Relaxed structures from a DFT study of a Si dangling bond (backed by two N and one O) near the interface of Si2N2O on Si(001)

They can include metastable forms and reference structures, such as a clean host or a free molecule. Learned potentials proposed many of the starting structures, and made any amorphous part.

A reaction's end (H10N50O26Si161), relaxed in r2SCAN:
247
Lattice="11.5491 0 0 0 11.5491 0 -0.0578 0.2343 28.0609" pbc="T T T"
O 7.349 7.481 0.122
N 11.327 0.21 0.171
N 3.505 3.327 0.358
Si 9.498 3.897 0.73
Si 6.536 11.475 0.677
Si 1.383 0.326 0.895
Si 5.103 3.693 0.925
Si 5.878 7.631 0.873
Si 1.368 7.765 0.906
Si 9.701 0.086 0.988
Si 10.48 7.804 0.994
Si 2.08 4.015 1.143
Si 1.9 9.804 2.041
Si 5.816 1.804 2.107
Si 9.623 5.865 2.077
Si 5.956 9.642 2.105
Si 5.581 5.706 2.187
Si 9.527 2.051 2.256
Si 9.757 9.667 2.258
Si 1.672 2.08 2.413
Si 1.923 5.977 2.362
Si 7.643 5.813 3.443
Si 3.895 9.756 3.383
Si 3.807 1.914 3.485
Si 7.624 1.985 3.594
Si 11.474 5.775 3.596
Si 7.784 9.614 3.572
Si 0.094 9.746 3.618
Si 11.361 2.04 3.744
Si 3.824 5.927 3.692
Si 3.827 0.045 4.887
Si 3.831 3.879 4.868
Si 7.67 3.937 4.894
Si 7.681 7.701 4.913
Si 11.534 7.764 4.917
Si 3.865 7.895 4.916
Si 7.697 11.578 4.912
Si 11.512 0.074 5.014
Si 11.475 3.947 5.047
Si 5.742 3.939 6.247
Si 1.925 0.074 6.297
Si 5.756 0.062 6.257
Si 1.927 3.897 6.269
Si 9.54 3.938 6.335
Si 9.603 7.75 6.296
Si 1.923 7.787 6.272
Si 5.768 7.803 6.3
Si 9.577 11.596 6.335
Si 5.761 2.013 7.606
Si 1.938 5.829 7.611
Si 5.734 5.843 7.636
Si 1.921 2.001 7.65
Si 9.579 1.998 7.664
Si 9.586 5.842 7.689
Si 1.898 9.701 7.656
Si 5.761 9.725 7.664
Si 9.575 9.677 7.684
Si 3.846 2.03 8.989
Si 7.656 2.012 9.012
Si 11.528 2.006 8.994
Si 0.01 5.805 8.981
Si 3.822 5.824 9.012
Si 7.648 5.838 9.027
Si 3.828 9.719 9.019
Si 11.529 9.695 9.02
Si 7.657 9.725 9.054
Si 0.004 7.727 10.322
Si 3.824 7.76 10.332
Si -0.019 0.1 10.36
Si 3.836 0.135 10.36
Si 7.659 0.124 10.405
Si -0.006 3.905 10.396
Si 3.817 3.912 10.413
Si 7.66 3.907 10.411
Si 7.642 7.769 10.359
Si 9.613 7.735 11.635
Si 9.613 0.114 11.724
Si 1.913 0.174 11.717
Si 5.718 7.733 11.709
Si 1.916 7.765 11.694
Si 5.725 0.138 11.768
Si 1.894 3.907 11.812
Si 5.732 3.891 11.789
Si 9.611 3.901 11.76
Si 9.625 9.665 12.944
Si 1.907 9.754 12.947
Si 5.693 9.688 12.982
Si 5.745 5.823 13.116
Si 1.922 5.878 13.116
Si 9.574 5.867 13.057
Si 9.655 1.991 13.174
Si 1.89 2.006 13.257
Si 5.717 2.021 13.251
Si 7.665 9.561 14.2
Si 3.772 9.707 14.336
Si 0.003 9.84 14.271
Si 11.491 5.999 14.388
Si 7.73 1.957 14.521
Si 3.85 5.805 14.512
Si 7.676 5.79 14.468
Si 3.788 1.992 14.706
Si 11.517 2.053 14.685
Si 7.655 11.39 15.587
Si 3.778 7.812 15.715
Si 7.597 7.768 15.724
Si -0.016 8.011 15.655
Si 7.817 3.903 15.902
Si -0.005 4.197 15.851
Si 3.795 11.449 15.91
Si 11.438 11.511 15.932
Si 3.808 4.003 16.09
Si 9.559 8.262 16.88
Si 5.847 10.702 16.893
Si 1.855 7.87 17.074
Si 5.651 8.184 17.059
Si 5.9 3.673 17.231
Si 9.366 11.162 17.157
Si 9.728 4.445 17.319
Si 1.796 4.642 17.325
Si 1.821 11.111 17.252
O 9.285 1.046 18.004
N 1.693 6.304 18.02
N 1.904 9.449 17.975
N 9.107 9.63 18.028
N 6.099 2.201 18.269
H 10.053 3.396 18.309
Si 9.754 6.621 18.428
O 5.302 7.27 18.422
O 1.478 3.51 18.496
N 1.919 0.66 18.603
N 6.304 4.699 18.626
Si 6.164 0.502 18.725
N 8.234 7.206 19.026
Si 1.71 2.205 19.419
Si 5.489 5.982 19.415
Si 8.293 8.883 19.445
Si 8.847 1.472 19.499
Si 6.643 3.276 19.518
N 11.028 7.083 19.598
N 4.859 11.227 19.6
Si 3.315 0.351 19.7
Si 1.111 6.564 19.666
Si 1.666 9.459 19.68
N 7.506 0.471 19.874
H 7.967 6.71 19.874
O 6.804 9.394 19.92
N 3.357 2.056 19.956
N 8.233 3.021 20.006
N 4.084 5.141 19.981
O 0.096 9.679 20.045
N 2.11 7.909 20.333
O 10.121 1.155 20.449
Si 4.101 3.419 20.648
N 2.535 10.63 20.6
Si 10.839 8.421 20.694
Si 5.505 10.016 20.739
O 5.688 3.125 20.839
N 1.305 5.325 20.79
O 6.244 6.471 20.823
N 0.79 2.485 20.942
N 9.229 8.833 20.902
Si 2.978 5.475 21.234
O 9.048 5.819 21.317
H 10 5.731 21.423
N 4.726 8.594 21.433
Si 7.503 0.317 21.592
Si 10.838 2.035 21.611
Si 8.411 3.26 21.727
O 10.032 3.448 21.848
Si 1.325 3.898 21.783
Si 3.077 8.125 21.801
N 3.038 3.88 21.863
N 6.032 11.12 21.986
Si 5.9 7.447 22.096
H 8.714 6.054 22.192
O 11.491 8.144 22.167
H 7.526 4.256 22.301
Si 2.428 10.773 22.272
N 8.715 10.955 22.346
N 8.043 1.732 22.497
N 3.059 6.577 22.513
Si 8.69 9.279 22.461
N 7.191 8.43 22.735
O 3.62 11.712 22.733
O 1.081 11.417 22.836
N 2.576 9.249 22.975
Si 5.144 0.311 23.218
N 10.753 1.384 23.233
Si 9.132 0.689 23.418
N 5.175 2.023 23.381
H 6.05 2.529 23.393
N 0.804 4.257 23.444
N 5.387 6.383 23.472
Si 11.094 8.054 23.74
H 6.861 8.699 23.664
Si 0.816 1.064 23.899
O 7.96 6.057 23.909
N 9.732 9.104 23.907
N 2.203 2.109 23.958
Si 3.775 5.964 23.988
N 10.522 6.478 23.963
Si 3.882 2.592 24.298
N 3.5 4.301 24.431
Si 11.319 5.084 24.449
Si 6.518 5.955 24.628
Si 2.19 9.347 24.631
Si 1.896 3.659 24.662
N 0.879 8.197 24.832
N 5.412 11.343 24.816
Si 9.218 5.921 24.883
H 1.768 10.677 24.949
N 8.516 11.54 24.914
N 9.876 4.331 25.041
H 5.235 10.394 25.116
O 6.553 4.453 25.233
Si 9.21 10.013 25.277
N 3.207 6.769 25.412
O 0.579 0.704 25.467
O 3.459 9.285 25.717
O 6.436 7.096 25.794
N 0.654 5.536 25.899
Si 1.51 6.976 25.879
N 4.129 2.065 25.969
Si 5.416 0.958 26.072
N 6.863 1.937 26.149
O 8.086 9.165 26.109
N 9.792 1.711 26.327
N 1.636 3.24 26.333
O 8.913 6.658 26.293
O 10.425 10.465 26.273
Si 8.254 0.956 26.372
Si 10.981 0.454 26.546
Si 9.765 3.401 26.465
Si 6.878 3.602 26.606
Si 7.698 7.692 26.629
Si 3.551 7.941 26.644
Si 2.943 2.428 27.144
Si 0.796 4.41 27.266
N 8.371 3.859 27.376
N 1.989 7.679 27.388
O 5.443 11.642 27.462
O 5.787 4.226 27.583
H 10.02 8.195 27.645
N 10.793 3.952 27.711
O 4.714 8.029 27.728
O 2.405 1.01 27.789
N 8.138 0.268 28.01

A reaction's end (H10N50O26Si161), relaxed in r2SCAN:
247
Lattice="11.5491 0 0 0 11.5491 0 -0.0578 0.2343 28.0609" pbc="T T T"
N 11.326 0.247 0.167
O 7.375 7.563 0.171
N 3.501 3.345 0.362
Si 9.496 3.923 0.722
Si 6.54 11.508 0.674
Si 1.381 0.349 0.893
Si 5.097 3.711 0.935
Si 5.877 7.665 0.888
Si 1.359 7.783 0.925
Si 9.7 0.114 0.981
Si 10.478 7.828 1.013
Si 2.072 4.036 1.137
Si 1.895 9.826 2.044
Si 5.815 1.823 2.114
Si 9.623 5.881 2.082
Si 5.949 9.675 2.111
Si 5.585 5.726 2.189
Si 9.525 2.074 2.251
Si 9.752 9.696 2.26
Si 1.671 2.1 2.412
Si 1.921 5.989 2.37
Si 7.644 5.822 3.447
Si 3.89 9.775 3.387
Si 3.805 1.925 3.486
Si 7.626 1.998 3.594
Si 11.473 5.783 3.6
Si 7.78 9.63 3.573
Si 0.09 9.762 3.621
Si 11.359 2.05 3.742
Si 3.826 5.938 3.693
Si 7.698 0.041 4.914
Si 3.824 0.058 4.891
Si 3.834 3.888 4.868
Si 7.672 3.945 4.897
Si 7.682 7.712 4.912
Si 11.533 7.775 4.916
Si 3.865 7.906 4.916
Si 11.511 0.086 5.016
Si 11.476 3.954 5.049
Si 5.744 3.94 6.248
Si 1.924 0.079 6.299
Si 5.756 0.067 6.257
Si 1.929 3.897 6.268
Si 9.542 3.939 6.337
Si 1.924 7.79 6.271
Si 5.769 7.806 6.298
Si 9.604 7.754 6.296
Si 9.578 11.6 6.336
Si 5.763 2.012 7.609
Si 1.941 5.829 7.608
Si 5.737 5.843 7.633
Si 1.923 2.002 7.653
Si 9.582 1.998 7.666
Si 9.588 5.842 7.687
Si 1.9 9.702 7.654
Si 5.764 9.727 7.661
Si 9.578 9.678 7.683
Si -0.018 1.999 8.995
Si 3.849 2.021 8.993
Si 7.658 2.005 9.013
Si 0.013 5.798 8.977
Si 3.825 5.814 9.009
Si 7.651 5.831 9.023
Si -0.017 9.69 9.018
Si 3.832 9.713 9.017
Si 7.659 9.72 9.052
Si 0.01 7.719 10.314
Si 3.83 7.75 10.324
Si -0.014 0.091 10.361
Si 3.84 0.122 10.365
Si 7.663 0.116 10.406
Si -0.001 3.896 10.395
Si 3.821 3.901 10.414
Si 7.665 3.899 10.41
Si 7.646 7.76 10.352
Si 9.618 7.721 11.624
Si 9.618 0.099 11.724
Si 1.916 0.156 11.722
Si 1.924 7.749 11.684
Si 5.724 7.715 11.701
Si 5.731 0.12 11.771
Si 1.898 3.89 11.811
Si 5.738 3.873 11.789
Si 9.616 3.885 11.758
Si 9.629 9.643 12.937
Si 1.911 9.728 12.945
Si 9.582 5.854 13.046
Si 5.7 9.663 12.979
Si 5.753 5.805 13.11
Si 1.93 5.864 13.106
Si 9.661 1.973 13.175
Si 1.896 1.988 13.26
Si 5.727 2.002 13.254
Si 7.673 9.524 14.195
Si 3.778 9.684 14.33
Si 0.004 9.799 14.267
Si 11.5 5.98 14.376
Si 7.741 1.927 14.527
Si 3.857 5.789 14.503
Si 7.688 5.764 14.455
Si -0.028 2.025 14.687
Si 3.797 1.978 14.708
Si 7.664 11.347 15.582
Si 7.601 7.729 15.724
Si 3.779 7.79 15.711
Si -0.022 7.976 15.665
Si 0.01 4.182 15.835
Si 7.838 3.885 15.893
Si 3.805 11.427 15.899
Si 11.446 11.465 15.92
Si 3.819 3.998 16.086
Si 9.555 8.179 16.912
Si 5.852 10.667 16.883
Si 1.858 7.848 17.075
Si 5.652 8.152 17.053
Si 9.377 11.07 17.142
Si 5.918 3.676 17.216
Si 1.832 11.082 17.237
Si 9.754 4.399 17.317
Si 1.804 4.632 17.316
O 9.326 0.961 17.969
N 1.693 6.289 18.027
N 1.912 9.427 17.97
N 9.1 9.554 18.046
N 6.132 2.178 18.204
H 10.115 3.309 18.245
O 5.324 7.237 18.416
O 1.486 3.488 18.471
Si 9.767 6.551 18.482
N 1.931 0.635 18.579
N 6.34 4.681 18.635
Si 6.171 0.488 18.695
N 8.262 7.123 19.13
Si 1.742 2.183 19.386
Si 5.521 5.967 19.435
Si 8.889 1.4 19.45
Si 6.688 3.226 19.47
Si 8.296 8.829 19.482
N 4.87 11.212 19.584
Si 3.323 0.327 19.682
Si 1.125 6.538 19.683
N 11.026 7.025 19.653
Si 1.663 9.443 19.674
N 7.519 0.449 19.846
N 3.385 2.033 19.909
N 8.3 2.964 19.896
O 6.814 9.371 19.933
N 4.137 5.093 19.991
H 7.951 6.645 19.972
O 0.085 9.641 20.021
N 2.113 7.898 20.332
O 10.164 1.102 20.414
Si 4.142 3.371 20.63
N 2.524 10.623 20.594
Si 10.85 8.392 20.717
Si 5.519 10.033 20.741
O 5.722 2.988 20.763
N 1.363 5.288 20.776
N 0.859 2.435 20.919
O 6.188 6.544 20.855
N 9.236 8.802 20.941
Si 3.027 5.433 21.238
N 4.71 8.652 21.454
Si 7.502 0.371 21.569
Si 10.904 1.992 21.555
Si 8.552 3.268 21.576
O 10.155 3.447 21.71
Si 1.355 3.868 21.768
O 7.854 4.677 21.832
Si 3.074 8.123 21.798
N 3.074 3.832 21.854
N 6.041 11.163 21.974
Si 5.883 7.524 22.137
O -0.025 8.181 22.185
Si 2.421 10.76 22.27
N 8.718 11.013 22.326
N 8.076 1.824 22.443
H 5.949 4.393 22.458
N 3.095 6.563 22.495
Si 8.691 9.329 22.471
H 8.008 5.224 22.622
O 3.62 11.683 22.744
N 7.178 8.517 22.751
O 1.085 11.429 22.834
H 5.347 4.288 22.861
N 2.554 9.236 22.98
Si 5.14 0.291 23.233
N 10.773 1.413 23.203
Si 9.146 0.749 23.393
N 5.181 1.993 23.412
H 6.052 2.501 23.36
N 0.811 4.266 23.427
N 5.368 6.581 23.583
Si 11.092 8.087 23.745
H 6.83 8.825 23.661
Si 0.83 1.086 23.891
N 10.515 6.512 23.948
N 9.737 9.152 23.906
N 2.213 2.131 23.955
Si 3.775 6.015 24.01
O 7.936 6.147 23.966
Si 3.888 2.608 24.298
N 3.513 4.33 24.424
Si 11.311 5.106 24.41
Si 2.182 9.361 24.64
Si 1.903 3.688 24.655
Si 6.495 6.06 24.704
N 5.416 11.333 24.834
Si 9.228 5.981 24.899
N 0.861 8.228 24.857
H 1.778 10.702 24.939
N 8.521 11.595 24.89
N 9.857 4.372 25.02
H 5.214 10.397 25.16
O 6.529 4.534 25.256
Si 9.216 10.067 25.27
N 3.18 6.789 25.433
O 0.58 0.74 25.458
O 3.442 9.302 25.737
N 0.642 5.549 25.876
Si 1.486 6.998 25.892
O 6.453 7.151 25.902
N 4.128 2.085 25.97
Si 5.42 0.983 26.063
N 6.861 1.978 26.131
O 8.105 9.222 26.122
N 9.794 1.755 26.316
N 1.644 3.266 26.326
O 8.945 6.719 26.315
O 10.425 10.517 26.268
Si 8.255 1.001 26.36
Si 9.757 3.445 26.449
Si 10.984 0.5 26.542
Si 6.868 3.644 26.602
Si 7.738 7.758 26.681
Si 3.532 7.96 26.667
Si 2.944 2.449 27.143
Si 0.794 4.433 27.252
N 8.367 3.899 27.366
N 1.969 7.691 27.405
O 5.447 11.68 27.462
O 5.781 4.241 27.596
N 10.787 3.988 27.697
H 10.031 8.233 27.661
O 2.401 1.031 27.786
O 4.697 8.045 27.753
N 8.14 0.307 27.998

A reaction's end (H10N50O26Si161), relaxed in HSE06:
247
Lattice="11.5491 0 0 0 11.5491 0 -0.0578 0.2343 28.0609" pbc="T T T"
O 7.337 7.49 0.113
N 11.329 0.208 0.168
N 3.511 3.319 0.369
Si 9.511 3.897 0.739
Si 6.544 11.49 0.68
Si 1.381 0.324 0.894
Si 5.104 3.686 0.944
Si 5.871 7.634 0.868
Si 1.364 7.758 0.908
Si 9.706 0.091 0.983
Si 10.479 7.802 1.015
Si 2.087 4.009 1.146
Si 1.894 9.8 2.043
Si 5.821 1.803 2.127
Si 9.626 5.862 2.093
Si 5.955 9.648 2.101
Si 5.58 5.71 2.193
Si 9.534 2.05 2.261
Si 9.757 9.675 2.263
Si 1.675 2.076 2.415
Si 1.923 5.973 2.366
Si 7.642 5.813 3.45
Si 3.894 9.759 3.382
Si 3.808 1.911 3.491
Si 7.632 1.987 3.603
Si 11.477 5.773 3.603
Si 7.782 9.617 3.573
Si 0.093 9.746 3.623
Si 3.824 5.929 3.697
Si 11.365 2.039 3.751
Si 3.826 0.043 4.892
Si 3.832 3.879 4.87
Si 7.672 3.939 4.901
Si 7.681 7.703 4.915
Si 11.533 7.764 4.92
Si 3.864 7.899 4.918
Si 7.698 11.578 4.916
Si 11.514 0.074 5.019
Si 11.478 3.947 5.054
Si 1.925 0.073 6.302
Si 5.756 0.062 6.259
Si 1.929 3.897 6.273
Si 5.742 3.939 6.25
Si 9.542 3.94 6.34
Si 1.923 7.788 6.274
Si 5.767 7.804 6.301
Si 9.603 7.751 6.299
Si 9.578 11.595 6.338
Si 5.76 2.012 7.609
Si 1.938 5.83 7.612
Si 5.733 5.844 7.637
Si 1.921 2.001 7.654
Si 9.579 1.998 7.666
Si 9.585 5.844 7.692
Si 1.897 9.701 7.659
Si 5.761 9.725 7.666
Si 9.575 9.677 7.687
Si 3.846 2.03 8.992
Si 7.655 2.011 9.014
Si 11.528 2.006 8.996
Si 0.01 5.805 8.982
Si 3.821 5.824 9.014
Si 7.647 5.838 9.028
Si 3.827 9.72 9.021
Si 11.528 9.695 9.022
Si 7.656 9.725 9.056
Si 0.004 7.726 10.323
Si 3.822 7.761 10.332
Si -0.02 0.1 10.362
Si 3.835 0.135 10.362
Si 7.657 0.124 10.407
Si -0.007 3.905 10.397
Si 3.815 3.912 10.415
Si 7.659 3.907 10.413
Si 7.641 7.769 10.36
Si 9.612 7.735 11.635
Si 9.612 0.114 11.725
Si 1.912 0.174 11.717
Si 5.716 7.736 11.708
Si 1.916 7.765 11.695
Si 5.723 0.139 11.769
Si 1.892 3.906 11.813
Si 5.73 3.891 11.789
Si 9.61 3.901 11.761
Si 9.625 9.663 12.944
Si 1.907 9.753 12.946
Si 5.691 9.69 12.983
Si 5.741 5.827 13.112
Si 1.919 5.878 13.116
Si 9.572 5.867 13.057
Si 9.653 1.99 13.175
Si 1.887 2.004 13.258
Si 5.714 2.021 13.25
Si 7.665 9.563 14.197
Si 3.769 9.705 14.336
Si 0.003 9.84 14.271
Si 11.489 6 14.389
Si 7.727 1.958 14.519
Si 3.848 5.805 14.51
Si 7.671 5.795 14.462
Si 3.784 1.989 14.705
Si 11.514 2.05 14.686
Si 7.652 11.389 15.586
Si 3.773 7.811 15.716
Si 7.594 7.772 15.72
Si -0.019 8.013 15.657
Si -0.009 4.197 15.849
Si 7.808 3.909 15.894
Si 3.792 11.444 15.91
Si 11.436 11.506 15.935
Si 3.805 4.002 16.084
Si 9.552 8.269 16.881
Si 5.845 10.696 16.892
Si 1.85 7.867 17.079
Si 5.65 8.179 17.053
Si 5.896 3.666 17.232
Si 9.361 11.16 17.156
Si 9.717 4.456 17.304
Si 1.793 4.639 17.324
Si 1.821 11.103 17.26
O 9.283 1.036 18.009
N 1.69 6.3 18.02
N 1.902 9.445 17.98
N 9.104 9.631 18.025
N 6.097 2.195 18.266
H 10.019 3.404 18.295
Si 9.755 6.628 18.425
O 5.308 7.254 18.407
O 1.483 3.498 18.486
N 1.925 0.652 18.61
N 6.299 4.687 18.626
Si 6.162 0.499 18.726
N 8.238 7.21 19.026
Si 1.714 2.202 19.421
Si 5.487 5.974 19.41
Si 8.296 8.886 19.443
Si 8.843 1.466 19.5
Si 6.639 3.265 19.516
N 11.028 7.075 19.599
N 4.86 11.225 19.601
Si 3.316 0.345 19.705
Si 1.112 6.56 19.666
Si 1.67 9.453 19.685
N 7.501 0.471 19.875
H 7.969 6.714 19.872
O 6.809 9.401 19.92
N 3.356 2.051 19.962
N 8.231 3.014 20.001
N 4.084 5.131 19.977
O 0.103 9.669 20.052
N 2.112 7.902 20.333
O 10.118 1.155 20.449
Si 4.101 3.418 20.644
N 2.545 10.62 20.607
Si 10.841 8.414 20.694
Si 5.511 10.021 20.742
O 5.685 3.119 20.836
N 1.312 5.32 20.788
O 6.23 6.474 20.817
N 0.789 2.486 20.938
N 9.232 8.835 20.899
Si 2.981 5.474 21.229
O 9.032 5.799 21.31
H 9.983 5.714 21.394
N 4.728 8.601 21.434
Si 7.503 0.317 21.592
Si 10.838 2.033 21.608
Si 8.412 3.252 21.719
O 10.03 3.442 21.843
Si 1.33 3.894 21.786
Si 3.081 8.127 21.796
N 3.042 3.88 21.863
N 6.031 11.126 21.99
Si 5.895 7.447 22.092
H 8.715 6.033 22.188
O 11.481 8.131 22.169
H 7.523 4.242 22.295
Si 2.433 10.768 22.28
N 8.71 10.952 22.348
N 8.049 1.727 22.492
N 3.076 6.577 22.503
Si 8.689 9.276 22.458
N 7.19 8.428 22.728
O 1.093 11.427 22.834
O 3.624 11.697 22.757
N 2.569 9.24 22.975
Si 5.148 0.311 23.23
N 10.757 1.38 23.225
Si 9.137 0.688 23.412
N 5.173 2.022 23.391
H 6.043 2.533 23.383
N 0.801 4.256 23.443
N 5.39 6.386 23.474
Si 11.087 8.049 23.74
H 6.856 8.702 23.651
Si 0.819 1.07 23.895
O 7.962 6.048 23.912
N 9.73 9.105 23.904
N 2.2 2.121 23.96
Si 3.778 5.966 23.984
N 10.519 6.476 23.976
Si 3.875 2.595 24.3
N 3.498 4.307 24.43
Si 11.318 5.08 24.45
Si 6.522 5.969 24.633
Si 2.178 9.335 24.63
Si 1.895 3.672 24.669
N 0.872 8.185 24.831
N 5.424 11.351 24.828
Si 9.215 5.918 24.893
H 1.737 10.662 24.938
N 8.528 11.551 24.915
N 9.88 4.335 25.054
H 5.216 10.411 25.136
O 6.556 4.481 25.267
Si 9.216 10.021 25.273
N 3.205 6.779 25.403
O 0.579 0.703 25.46
O 3.44 9.289 25.723
O 6.442 7.127 25.778
N 0.676 5.516 25.888
Si 1.511 6.969 25.873
N 4.13 2.071 25.97
Si 5.427 0.976 26.071
N 6.875 1.95 26.148
O 8.102 9.174 26.113
N 9.8 1.716 26.332
N 1.644 3.236 26.337
O 8.905 6.662 26.295
O 10.429 10.471 26.268
Si 8.262 0.965 26.374
Si 10.984 0.456 26.542
Si 9.773 3.405 26.475
Si 6.89 3.611 26.622
Si 7.699 7.706 26.625
Si 3.54 7.944 26.643
Si 2.947 2.426 27.15
Si 0.806 4.403 27.267
N 8.385 3.86 27.39
N 1.98 7.668 27.386
O 5.453 11.671 27.468
O 5.804 4.21 27.614
N 10.802 3.958 27.717
O 4.7 8.021 27.729
H 10.012 8.182 27.667
O 2.405 1.012 27.796
N 8.144 0.281 28.012

A reaction's end (H10N50O26Si161), relaxed in HSE06:
247
Lattice="11.5491 0 0 0 11.5491 0 -0.0578 0.2343 28.0609" pbc="T T T"
N 11.328 0.245 0.164
O 7.362 7.568 0.161
N 3.507 3.337 0.372
Si 9.509 3.923 0.732
Si 6.548 11.522 0.676
Si 1.38 0.347 0.893
Si 5.87 7.668 0.882
Si 1.357 7.776 0.926
Si 9.705 0.119 0.976
Si 5.098 3.705 0.954
Si 10.476 7.826 1.032
Si 2.08 4.029 1.141
Si 1.89 9.822 2.046
Si 5.82 1.822 2.133
Si 9.625 5.878 2.097
Si 5.949 9.681 2.106
Si 5.583 5.731 2.195
Si 9.532 2.073 2.256
Si 9.753 9.703 2.264
Si 1.674 2.095 2.414
Si 1.922 5.986 2.372
Si 3.889 9.778 3.386
Si 3.806 1.923 3.493
Si 7.642 5.823 3.454
Si 7.634 2 3.604
Si 11.476 5.782 3.607
Si 7.778 9.633 3.573
Si 0.09 9.762 3.625
Si 11.364 2.05 3.748
Si 3.826 5.94 3.698
Si 7.699 0.041 4.918
Si 3.824 0.056 4.896
Si 3.835 3.888 4.87
Si 7.674 3.948 4.904
Si 7.682 7.715 4.914
Si 11.533 7.774 4.918
Si 3.864 7.91 4.917
Si 11.514 0.086 5.021
Si 11.479 3.953 5.055
Si 1.925 0.078 6.304
Si 5.757 0.067 6.259
Si 1.932 3.898 6.272
Si 5.744 3.94 6.251
Si 9.544 3.941 6.342
Si 1.923 7.792 6.273
Si 5.768 7.808 6.3
Si 9.604 7.755 6.298
Si 9.579 11.6 6.339
Si 5.762 2.013 7.611
Si 1.941 5.83 7.609
Si 5.736 5.844 7.635
Si 1.924 2.002 7.656
Si 9.582 1.998 7.669
Si 9.588 5.845 7.69
Si 1.899 9.703 7.658
Si 5.764 9.728 7.663
Si 9.578 9.679 7.686
Si -0.018 2 8.996
Si 3.849 2.022 8.995
Si 7.657 2.006 9.015
Si 0.014 5.799 8.978
Si 3.824 5.815 9.01
Si 7.65 5.832 9.025
Si -0.018 9.691 9.02
Si 3.831 9.715 9.018
Si 7.659 9.721 9.053
Si 0.01 7.719 10.315
Si 3.829 7.752 10.324
Si -0.015 0.092 10.362
Si 3.839 0.123 10.366
Si 7.662 0.116 10.407
Si -0.003 3.897 10.395
Si 3.819 3.902 10.415
Si 7.663 3.9 10.411
Si 7.645 7.762 10.353
Si 9.617 7.721 11.624
Si 9.617 0.1 11.725
Si 1.915 0.157 11.721
Si 1.923 7.75 11.684
Si 5.722 7.719 11.7
Si 5.73 0.123 11.772
Si 1.896 3.89 11.812
Si 5.736 3.875 11.788
Si 9.615 3.886 11.759
Si 9.629 9.644 12.937
Si 1.911 9.729 12.944
Si 9.581 5.855 13.046
Si 5.698 9.667 12.979
Si 5.748 5.811 13.106
Si 1.927 5.865 13.106
Si 9.659 1.974 13.174
Si 1.893 1.988 13.259
Si 5.724 2.003 13.253
Si 7.672 9.529 14.192
Si 3.776 9.684 14.33
Si 0.005 9.802 14.266
Si 7.682 5.771 14.449
Si 11.498 5.983 14.376
Si 7.737 1.931 14.525
Si 3.854 5.791 14.5
Si -0.03 2.025 14.687
Si 3.794 1.976 14.706
Si 7.66 11.35 15.58
Si 7.599 7.737 15.718
Si 3.774 7.791 15.712
Si -0.024 7.98 15.665
Si 0.005 4.183 15.834
Si 7.828 3.893 15.886
Si 3.801 11.423 15.899
Si 11.445 11.464 15.922
Si 3.816 3.996 16.079
Si 9.549 8.191 16.91
Si 5.849 10.664 16.882
Si 5.652 8.151 17.048
Si 1.853 7.847 17.079
Si 9.373 11.074 17.14
Si 5.914 3.67 17.217
Si 1.832 11.077 17.244
Si 9.741 4.414 17.302
Si 1.802 4.631 17.315
O 9.324 0.957 17.976
N 1.691 6.287 18.025
N 1.909 9.425 17.974
N 9.099 9.561 18.04
N 6.129 2.174 18.203
H 10.077 3.323 18.236
O 5.33 7.224 18.402
O 1.492 3.478 18.462
Si 9.768 6.563 18.475
N 1.937 0.629 18.587
N 6.332 4.671 18.633
Si 6.169 0.486 18.697
N 8.266 7.135 19.121
Si 1.744 2.182 19.389
Si 5.518 5.961 19.429
Si 8.883 1.399 19.453
Si 6.681 3.219 19.47
Si 8.3 8.838 19.476
N 11.028 7.026 19.646
N 4.872 11.213 19.585
Si 3.324 0.324 19.687
Si 1.125 6.537 19.681
Si 1.667 9.44 19.679
N 7.512 0.453 19.849
N 3.382 2.03 19.918
N 8.295 2.963 19.896
O 6.819 9.381 19.93
N 4.136 5.088 19.99
H 7.939 6.656 19.956
O 0.094 9.636 20.032
N 2.115 7.893 20.331
O 10.156 1.107 20.416
Si 4.139 3.373 20.629
N 2.536 10.615 20.6
Si 10.851 8.387 20.714
Si 5.525 10.037 20.743
O 5.715 2.985 20.761
N 1.366 5.288 20.774
O 6.186 6.542 20.844
N 0.853 2.441 20.915
N 9.24 8.808 20.933
Si 3.027 5.435 21.234
N 4.715 8.654 21.452
Si 7.502 0.369 21.57
Si 10.9 1.995 21.554
Si 8.547 3.257 21.576
O 10.147 3.445 21.71
Si 1.355 3.868 21.77
Si 3.08 8.126 21.792
N 3.073 3.836 21.854
O 7.835 4.652 21.853
N 6.04 11.167 21.979
Si 5.883 7.519 22.128
O -0.039 8.163 22.185
Si 2.427 10.756 22.277
N 8.714 11.008 22.329
N 8.08 1.815 22.441
H 5.929 4.384 22.464
N 3.11 6.566 22.487
Si 8.691 9.325 22.466
H 8.003 5.2 22.636
N 7.18 8.51 22.74
O 1.097 11.441 22.83
O 3.625 11.668 22.767
H 5.321 4.284 22.863
N 2.548 9.228 22.978
Si 5.144 0.292 23.244
N 10.775 1.41 23.197
H 6.038 2.511 23.342
Si 9.15 0.746 23.388
N 5.178 1.993 23.423
N 0.807 4.266 23.426
N 5.374 6.575 23.577
H 6.829 8.821 23.645
Si 11.086 8.082 23.746
Si 0.832 1.092 23.886
N 9.736 9.153 23.902
N 2.209 2.143 23.957
Si 3.779 6.017 24.004
O 7.94 6.137 23.968
N 10.514 6.511 23.968
Si 3.88 2.612 24.301
N 3.509 4.336 24.423
Si 11.311 5.103 24.415
Si 2.172 9.35 24.637
Si 1.901 3.701 24.662
Si 6.5 6.071 24.706
N 5.428 11.342 24.845
Si 9.225 5.978 24.911
N 0.856 8.217 24.854
H 1.749 10.688 24.925
N 8.534 11.605 24.892
N 9.863 4.376 25.035
H 5.2 10.415 25.178
O 6.532 4.56 25.291
Si 9.222 10.074 25.265
N 3.181 6.801 25.422
O 0.58 0.739 25.45
O 3.425 9.308 25.742
N 0.668 5.53 25.866
Si 1.49 6.991 25.884
O 6.457 7.185 25.88
N 4.13 2.092 25.97
Si 5.431 1.002 26.061
N 6.874 1.991 26.131
O 8.122 9.23 26.127
N 9.803 1.76 26.321
N 1.651 3.261 26.331
O 8.933 6.721 26.319
O 10.429 10.521 26.263
Si 8.264 1.009 26.362
Si 10.987 0.502 26.538
Si 9.766 3.448 26.461
Si 6.881 3.651 26.617
Si 7.737 7.771 26.676
Si 3.523 7.963 26.665
Si 2.948 2.447 27.149
Si 0.805 4.426 27.254
N 8.38 3.899 27.38
N 1.963 7.681 27.402
O 5.457 11.71 27.467
O 5.8 4.225 27.627
N 10.797 3.995 27.705
H 10.023 8.218 27.681
O 2.403 1.032 27.793
O 4.686 8.038 27.752
N 8.146 0.319 28
